Relaxed structures from a DFT study of Mn on Ag's site at the top of the slip by 1/6[11-2] on (111) in Ag (Fm-3m)

They can include metastable forms and reference structures, such as a clean host or a free molecule. Learned potentials proposed many of the starting structures, and made any amorphous part.

A guest at one site (Ag107Mn, net moment 4.5 μB), relaxed in r2SCAN with the slip held:
108
Lattice="8.7081 -5.0276 0 0 10.0552 0 0.7547 0.4357 21.4072" pbc="T T T"
Ag 5.805 -1.676 1.143
Ag 8.716 -1.689 1.143
Mn 1.451 0.838 1.143
Ag 4.338 0.838 1.143
Ag 7.257 0.838 1.143
Ag 2.895 3.338 1.143
Ag 5.805 3.352 1.143
Ag 8.716 3.365 1.143
Ag 1.451 5.866 1.143
Ag 4.354 5.865 1.143
Ag 7.272 5.866 1.143
Ag 2.895 8.393 1.143
Ag 8.715 -3.356 3.502
Ag 4.354 -0.838 3.515
Ag 7.256 -0.838 3.513
Ag 2.896 1.672 3.502
Ag 5.805 1.676 3.513
Ag 8.709 1.676 3.513
Ag 1.451 4.189 3.515
Ag 4.354 4.189 3.513
Ag 7.257 4.19 3.515
Ag 2.902 6.703 3.513
Ag 5.806 6.704 3.513
Ag 1.451 9.225 3.502
Ag 7.256 -2.513 5.884
Ag 2.902 0 5.883
Ag 5.805 0 5.885
Ag 8.708 0 5.884
Ag 1.451 2.513 5.883
Ag 4.355 2.514 5.884
Ag 7.257 2.514 5.884
Ag 2.903 5.027 5.885
Ag 5.806 5.028 5.884
Ag 8.709 5.028 5.883
Ag 1.452 7.541 5.884
Ag 4.354 7.541 5.884
Ag 5.805 -1.676 8.256
Ag 8.708 -1.676 8.255
Ag 1.451 0.838 8.256
Ag 4.354 0.838 8.254
Ag 7.257 0.838 8.256
Ag 2.903 3.351 8.254
Ag 5.807 3.352 8.257
Ag 8.708 3.352 8.254
Ag 1.451 5.865 8.256
Ag 4.354 5.865 8.256
Ag 7.257 5.866 8.254
Ag 2.903 8.379 8.255
Ag 6.56 -2.916 10.695
Ag 2.206 -0.402 10.695
Ag 5.108 -0.402 10.695
Ag 8.011 -0.403 10.696
Ag 0.755 2.112 10.695
Ag 3.657 2.112 10.694
Ag 6.56 2.112 10.696
Ag 2.206 4.625 10.695
Ag 5.109 4.625 10.696
Ag 8.011 4.625 10.694
Ag 0.755 7.139 10.695
Ag 3.657 7.139 10.696
Ag 5.109 -2.078 13.067
Ag 8.012 -2.079 13.067
Ag 0.754 0.435 13.067
Ag 3.657 0.436 13.068
Ag 6.56 0.435 13.067
Ag 2.206 2.95 13.068
Ag 5.108 2.949 13.068
Ag 8.011 2.95 13.067
Ag 0.755 5.463 13.067
Ag 3.657 5.463 13.067
Ag 6.56 5.463 13.067
Ag 2.206 7.978 13.067
Ag 8.012 -3.754 15.439
Ag 3.657 -1.24 15.439
Ag 6.561 -1.24 15.437
Ag 2.206 1.274 15.438
Ag 5.109 1.274 15.44
Ag 8.011 1.274 15.437
Ag 0.755 3.787 15.439
Ag 3.657 3.787 15.44
Ag 6.559 3.787 15.437
Ag 2.206 6.302 15.437
Ag 5.109 6.301 15.437
Ag 0.755 8.816 15.439
Ag 6.56 -2.916 17.809
Ag 2.206 -0.401 17.81
Ag 5.109 -0.403 17.81
Ag 8.012 -0.402 17.81
Ag 0.755 2.111 17.81
Ag 3.656 2.111 17.81
Ag 6.56 2.111 17.81
Ag 2.206 4.626 17.81
Ag 5.108 4.625 17.81
Ag 8.011 4.625 17.81
Ag 0.755 7.14 17.809
Ag 3.658 7.139 17.81
Ag 5.109 -2.078 20.181
Ag 8.012 -2.078 20.179
Ag 0.762 0.44 20.192
Ag 3.65 0.44 20.192
Ag 6.56 0.435 20.181
Ag 2.206 2.941 20.192
Ag 5.108 2.949 20.179
Ag 8.011 2.95 20.181
Ag 0.755 5.463 20.181
Ag 3.657 5.463 20.181
Ag 6.56 5.463 20.181
Ag 2.206 7.978 20.179

A guest at one site (Ag107Mn, net moment 4.5 μB), relaxed in r2SCAN with the slip held:
108
Lattice="8.7081 -5.0276 0 0 10.0552 0 0.7547 0.4357 21.4072" pbc="T T T"
Ag 5.806 -1.676 1.142
Ag 8.708 -1.676 1.145
Ag 1.452 0.838 1.144
Ag 4.354 0.838 1.145
Ag 7.256 0.838 1.143
Ag 2.903 3.352 1.145
Ag 5.805 3.351 1.143
Ag 8.708 3.352 1.145
Ag 1.451 5.866 1.142
Ag 4.354 5.865 1.143
Ag 7.257 5.865 1.145
Ag 2.903 8.38 1.145
Ag 8.709 -3.352 3.516
Ag 4.354 -0.838 3.515
Ag 7.257 -0.838 3.514
Ag 2.902 1.676 3.516
Ag 5.805 1.676 3.515
Ag 8.708 1.677 3.514
Ag 1.451 4.19 3.515
Ag 4.354 4.189 3.515
Ag 7.257 4.19 3.516
Ag 2.903 6.704 3.514
Ag 5.806 6.703 3.514
Ag 1.451 9.218 3.516
Ag 7.257 -2.514 5.884
Ag 2.895 0.004 5.897
Ag 5.805 -0.001 5.886
Ag 8.709 0.001 5.886
Ag 1.451 2.505 5.897
Ag 4.353 2.513 5.886
Ag 7.256 2.514 5.886
Ag 2.902 5.028 5.886
Ag 5.805 5.027 5.886
Ag 8.716 5.032 5.9
Ag 1.452 7.542 5.884
Ag 4.355 7.542 5.886
Ag 5.805 -1.676 8.256
Ag 8.716 -1.689 8.255
Mn 1.452 0.838 8.259
Ag 4.339 0.835 8.256
Ag 7.257 0.838 8.256
Ag 2.893 3.34 8.256
Ag 5.805 3.352 8.257
Ag 8.717 3.364 8.256
Ag 1.451 5.866 8.256
Ag 4.354 5.866 8.256
Ag 7.272 5.867 8.256
Ag 2.895 8.393 8.255
Ag 6.561 -2.915 10.695
Ag 2.203 -0.397 10.679
Ag 5.109 -0.403 10.696
Ag 8.011 -0.402 10.694
Ag 0.758 2.106 10.679
Ag 3.652 2.108 10.692
Ag 6.559 2.112 10.696
Ag 2.205 4.626 10.696
Ag 5.109 4.625 10.696
Ag 8.017 4.628 10.692
Ag 0.756 7.14 10.695
Ag 3.657 7.139 10.694
Ag 5.109 -2.078 13.066
Ag 8.011 -2.077 13.067
Ag 0.756 0.437 13.064
Ag 3.657 0.434 13.066
Ag 6.56 0.436 13.066
Ag 2.205 2.95 13.066
Ag 5.108 2.949 13.064
Ag 8.012 2.95 13.066
Ag 0.755 5.463 13.066
Ag 3.658 5.463 13.066
Ag 6.561 5.463 13.066
Ag 2.207 7.977 13.067
Ag 8.012 -3.754 15.436
Ag 3.657 -1.24 15.437
Ag 6.559 -1.24 15.438
Ag 2.206 1.274 15.436
Ag 5.109 1.274 15.436
Ag 8.012 1.274 15.438
Ag 0.755 3.787 15.437
Ag 3.658 3.788 15.436
Ag 6.559 3.787 15.436
Ag 2.206 6.3 15.438
Ag 5.109 6.301 15.438
Ag 0.755 8.815 15.436
Ag 6.56 -2.915 17.809
Ag 2.206 -0.402 17.808
Ag 5.108 -0.402 17.808
Ag 8.011 -0.402 17.809
Ag 0.755 2.112 17.808
Ag 3.657 2.112 17.808
Ag 6.56 2.112 17.809
Ag 2.206 4.625 17.808
Ag 5.109 4.625 17.809
Ag 8.011 4.625 17.808
Ag 0.755 7.139 17.809
Ag 3.657 7.139 17.809
Ag 5.109 -2.078 20.18
Ag 8.012 -2.079 20.18
Ag 0.754 0.436 20.18
Ag 3.657 0.436 20.18
Ag 6.56 0.436 20.179
Ag 2.206 2.949 20.18
Ag 5.109 2.949 20.18
Ag 8.011 2.95 20.18
Ag 0.755 5.463 20.18
Ag 3.657 5.463 20.179
Ag 6.56 5.463 20.18
Ag 2.206 7.978 20.18

A guest at one site (Ag107Mn, net moment 4.5 μB), relaxed in r2SCAN with the slip held:
108
Lattice="8.7081 -5.0276 0 0 10.0552 0 0.7547 0.4357 21.4072" pbc="T T T"
Ag 5.805 -1.676 1.144
Ag 8.709 -1.676 1.143
Ag 1.451 0.838 1.144
Ag 4.354 0.839 1.145
Ag 7.257 0.838 1.144
Ag 2.904 3.351 1.145
Ag 5.804 3.351 1.145
Ag 8.708 3.351 1.144
Ag 1.452 5.865 1.144
Ag 4.354 5.866 1.144
Ag 7.256 5.866 1.144
Ag 2.903 8.38 1.143
Ag 8.708 -3.352 3.515
Ag 4.354 -0.837 3.514
Ag 7.257 -0.837 3.515
Ag 2.91 1.68 3.527
Ag 5.798 1.68 3.527
Ag 8.708 1.675 3.515
Ag 1.452 4.189 3.514
Ag 4.354 4.182 3.527
Ag 7.256 4.189 3.513
Ag 2.903 6.704 3.515
Ag 5.805 6.703 3.515
Ag 1.451 9.218 3.515
Ag 7.257 -2.514 5.884
Ag 2.91 0.014 5.885
Ag 5.797 0.013 5.885
Ag 8.708 0 5.885
Ag 1.467 2.513 5.885
Mn 4.355 2.515 5.887
Ag 7.241 2.514 5.884
Ag 2.91 5.014 5.885
Ag 5.798 5.014 5.884
Ag 8.708 5.028 5.885
Ag 1.451 7.541 5.884
Ag 4.354 7.541 5.885
Ag 4.353 0.846 8.244
Ag 2.909 3.347 8.244
Ag 5.8 3.349 8.244
Ag 5.805 -1.676 8.255
Ag 8.709 -1.675 8.255
Ag 1.451 0.838 8.257
Ag 7.255 0.838 8.257
Ag 8.709 3.352 8.254
Ag 1.451 5.865 8.255
Ag 4.354 5.864 8.257
Ag 7.257 5.866 8.254
Ag 2.904 8.38 8.255
Ag 6.56 -2.916 10.695
Ag 2.206 -0.403 10.696
Ag 5.108 -0.402 10.694
Ag 8.012 -0.402 10.694
Ag 0.755 2.112 10.696
Ag 3.657 2.111 10.693
Ag 6.56 2.112 10.695
Ag 2.206 4.625 10.694
Ag 5.109 4.625 10.695
Ag 8.011 4.625 10.694
Ag 0.755 7.139 10.695
Ag 3.658 7.14 10.694
Ag 5.109 -2.079 13.067
Ag 8.011 -2.078 13.067
Ag 0.754 0.435 13.066
Ag 3.658 0.436 13.066
Ag 6.56 0.435 13.066
Ag 2.207 2.949 13.066
Ag 5.109 2.95 13.066
Ag 8.012 2.95 13.066
Ag 0.754 5.464 13.067
Ag 3.657 5.464 13.066
Ag 6.56 5.464 13.066
Ag 2.206 7.977 13.067
Ag 8.012 -3.754 15.438
Ag 3.658 -1.24 15.437
Ag 6.56 -1.24 15.438
Ag 2.206 1.274 15.436
Ag 5.109 1.274 15.437
Ag 8.011 1.274 15.437
Ag 0.755 3.788 15.437
Ag 3.658 3.787 15.437
Ag 6.56 3.788 15.437
Ag 2.206 6.301 15.438
Ag 5.108 6.301 15.437
Ag 0.755 8.816 15.438
Ag 6.56 -2.916 17.809
Ag 2.206 -0.402 17.809
Ag 5.108 -0.401 17.809
Ag 8.012 -0.402 17.809
Ag 0.755 2.111 17.809
Ag 3.657 2.111 17.809
Ag 6.56 2.112 17.81
Ag 2.207 4.625 17.809
Ag 5.109 4.625 17.81
Ag 8.011 4.625 17.809
Ag 0.754 7.139 17.809
Ag 3.658 7.139 17.809
Ag 5.109 -2.078 20.179
Ag 8.011 -2.078 20.179
Ag 0.754 0.435 20.179
Ag 3.657 0.436 20.181
Ag 6.56 0.436 20.181
Ag 2.206 2.949 20.181
Ag 5.109 2.95 20.18
Ag 8.011 2.95 20.181
Ag 0.755 5.463 20.179
Ag 3.657 5.463 20.181
Ag 6.56 5.463 20.181
Ag 2.206 7.977 20.179

A guest at one site (Ag107Mn, net moment 4.5 μB), relaxed in r2SCAN with the slip held:
108
Lattice="8.7081 -5.0276 0 0 10.0552 0 0.7547 0.4357 21.4072" pbc="T T T"
Ag 5.806 -1.675 1.144
Ag 8.708 -1.676 1.142
Ag 7.256 0.838 1.144
Ag 5.805 3.352 1.142
Ag 8.708 3.352 1.144
Ag 1.452 5.866 1.144
Ag 4.353 5.865 1.144
Ag 7.257 5.865 1.144
Ag 2.903 8.38 1.142
Ag 1.459 0.842 1.155
Ag 4.347 0.842 1.155
Ag 2.903 3.344 1.155
Ag 8.724 -3.352 3.514
Ag 4.346 -0.825 3.514
Ag 7.257 -0.838 3.514
Mn 2.903 1.676 3.514
Ag 5.79 1.676 3.514
Ag 8.708 1.676 3.514
Ag 1.459 4.176 3.514
Ag 4.346 4.176 3.514
Ag 7.257 4.19 3.514
Ag 2.903 6.703 3.514
Ag 5.805 6.703 3.514
Ag 1.459 9.231 3.514
Ag 7.257 -2.513 5.883
Ag 2.903 0.008 5.872
Ag 5.805 0 5.885
Ag 8.708 0 5.883
Ag 1.458 2.51 5.872
Ag 4.347 2.51 5.873
Ag 7.256 2.514 5.883
Ag 2.903 5.027 5.885
Ag 5.806 5.027 5.883
Ag 8.709 5.028 5.886
Ag 1.452 7.542 5.883
Ag 4.353 7.541 5.883
Ag 5.805 -1.676 8.255
Ag 8.708 -1.676 8.255
Ag 1.453 0.839 8.255
Ag 4.353 0.838 8.255
Ag 7.256 0.838 8.256
Ag 2.902 3.351 8.255
Ag 5.806 3.352 8.255
Ag 8.709 3.352 8.255
Ag 1.451 5.865 8.255
Ag 4.354 5.865 8.256
Ag 7.257 5.866 8.255
Ag 2.903 8.379 8.255
Ag 6.56 -2.916 10.696
Ag 2.206 -0.402 10.694
Ag 5.108 -0.402 10.695
Ag 8.011 -0.402 10.696
Ag 0.755 2.111 10.694
Ag 3.658 2.112 10.695
Ag 6.56 2.111 10.695
Ag 2.206 4.625 10.695
Ag 5.109 4.626 10.695
Ag 8.011 4.625 10.695
Ag 0.755 7.139 10.696
Ag 3.658 7.139 10.696
Ag 5.108 -2.078 13.068
Ag 8.011 -2.077 13.066
Ag 0.755 0.436 13.066
Ag 3.658 0.436 13.066
Ag 6.559 0.436 13.067
Ag 2.206 2.95 13.066
Ag 5.109 2.95 13.066
Ag 8.012 2.95 13.067
Ag 0.754 5.463 13.068
Ag 3.657 5.463 13.067
Ag 6.561 5.463 13.067
Ag 2.207 7.977 13.066
Ag 8.012 -3.754 15.438
Ag 3.657 -1.239 15.438
Ag 6.561 -1.24 15.438
Ag 2.206 1.273 15.438
Ag 5.109 1.274 15.439
Ag 8.011 1.273 15.438
Ag 0.755 3.787 15.438
Ag 3.657 3.787 15.439
Ag 6.56 3.787 15.438
Ag 2.207 6.301 15.438
Ag 5.108 6.301 15.438
Ag 0.755 8.816 15.438
Ag 6.56 -2.916 17.809
Ag 2.206 -0.402 17.81
Ag 5.109 -0.402 17.81
Ag 8.012 -0.402 17.809
Ag 0.755 2.111 17.81
Ag 3.657 2.112 17.809
Ag 6.56 2.112 17.811
Ag 2.206 4.625 17.81
Ag 5.109 4.625 17.811
Ag 8.011 4.625 17.809
Ag 0.755 7.139 17.809
Ag 3.657 7.14 17.809
Ag 5.109 -2.078 20.18
Ag 8.012 -2.078 20.18
Ag 0.754 0.435 20.18
Ag 3.658 0.437 20.181
Ag 6.56 0.435 20.181
Ag 2.207 2.949 20.181
Ag 5.108 2.949 20.181
Ag 8.011 2.949 20.18
Ag 0.755 5.463 20.18
Ag 3.657 5.464 20.181
Ag 6.56 5.463 20.18
Ag 2.206 7.978 20.18

A guest at one site (Ag107Mn, net moment 4.5 μB), relaxed in r2SCAN with the slip held:
108
Lattice="8.7081 -5.0276 0 0 10.0552 0 0.7547 0.4357 21.4072" pbc="T T T"
Ag 5.805 -1.676 1.142
Ag 8.708 -1.676 1.144
Ag 1.444 0.834 1.131
Ag 4.354 0.838 1.142
Ag 7.257 0.838 1.142
Ag 2.903 3.351 1.142
Ag 5.806 3.352 1.144
Ag 8.708 3.36 1.131
Ag 1.451 5.865 1.142
Ag 4.355 5.866 1.142
Ag 7.264 5.862 1.131
Ag 2.902 8.38 1.144
Ag 8.708 -3.353 3.513
Ag 4.354 -0.838 3.514
Ag 7.257 -0.838 3.513
Ag 2.903 1.676 3.513
Ag 5.806 1.676 3.513
Ag 8.708 1.675 3.513
Ag 1.451 4.189 3.514
Ag 4.354 4.19 3.513
Ag 7.258 4.19 3.513
Ag 2.902 6.703 3.513
Ag 5.805 6.704 3.513
Ag 1.451 9.218 3.513
Ag 7.257 -2.514 5.883
Ag 2.902 0 5.883
Ag 5.806 0 5.885
Ag 8.708 -0.001 5.885
Ag 1.451 2.513 5.883
Ag 4.355 2.514 5.885
Ag 7.257 2.514 5.883
Ag 2.903 5.028 5.885
Ag 5.805 5.028 5.883
Ag 8.708 5.028 5.884
Ag 1.451 7.541 5.883
Ag 4.354 7.542 5.885
Ag 5.805 -1.676 8.256
Ag 8.708 -1.677 8.256
Ag 1.452 0.838 8.256
Ag 4.354 0.838 8.256
Ag 7.257 0.838 8.256
Ag 2.903 3.351 8.256
Ag 5.806 3.352 8.256
Ag 8.708 3.352 8.255
Ag 1.451 5.865 8.256
Ag 4.354 5.866 8.256
Ag 7.257 5.866 8.255
Ag 2.902 8.38 8.256
Ag 6.561 -2.917 10.696
Ag 2.206 -0.402 10.697
Ag 5.109 -0.403 10.696
Ag 8.012 -0.402 10.696
Ag 0.755 2.112 10.697
Ag 3.657 2.111 10.696
Ag 6.56 2.112 10.696
Ag 2.206 4.625 10.696
Ag 5.109 4.625 10.696
Ag 8.011 4.625 10.696
Ag 0.754 7.14 10.696
Ag 3.658 7.14 10.696
Ag 5.109 -2.078 13.067
Ag 8.011 -2.078 13.069
Ag 0.755 0.436 13.067
Ag 3.657 0.436 13.069
Ag 6.56 0.436 13.067
Ag 2.206 2.949 13.069
Ag 5.108 2.949 13.067
Ag 8.011 2.95 13.069
Ag 0.755 5.464 13.067
Ag 3.657 5.463 13.067
Ag 6.56 5.463 13.069
Ag 2.206 7.977 13.069
Ag 8.012 -3.754 15.439
Ag 3.658 -1.241 15.439
Ag 6.56 -1.24 15.438
Ag 2.205 1.273 15.439
Ag 5.109 1.273 15.438
Ag 8.011 1.274 15.438
Ag 0.755 3.788 15.439
Ag 3.657 3.788 15.438
Ag 6.56 3.787 15.439
Ag 2.206 6.301 15.438
Ag 5.109 6.301 15.438
Ag 0.755 8.816 15.439
Ag 6.56 -2.916 17.808
Ag 2.199 -0.398 17.821
Ag 5.108 -0.403 17.81
Ag 8.012 -0.402 17.81
Ag 0.755 2.104 17.821
Ag 3.657 2.111 17.808
Ag 6.56 2.112 17.81
Ag 2.205 4.625 17.81
Ag 5.109 4.625 17.81
Ag 8.019 4.63 17.821
Ag 0.755 7.14 17.808
Ag 3.658 7.14 17.81
Ag 5.109 -2.078 20.18
Ag 8.019 -2.092 20.18
Mn 0.755 0.436 20.18
Ag 3.642 0.436 20.179
Ag 6.56 0.436 20.18
Ag 2.198 2.936 20.179
Ag 5.109 2.95 20.18
Ag 8.019 2.963 20.18
Ag 0.755 5.463 20.18
Ag 3.657 5.463 20.18
Ag 6.576 5.463 20.18
Ag 2.198 7.991 20.18
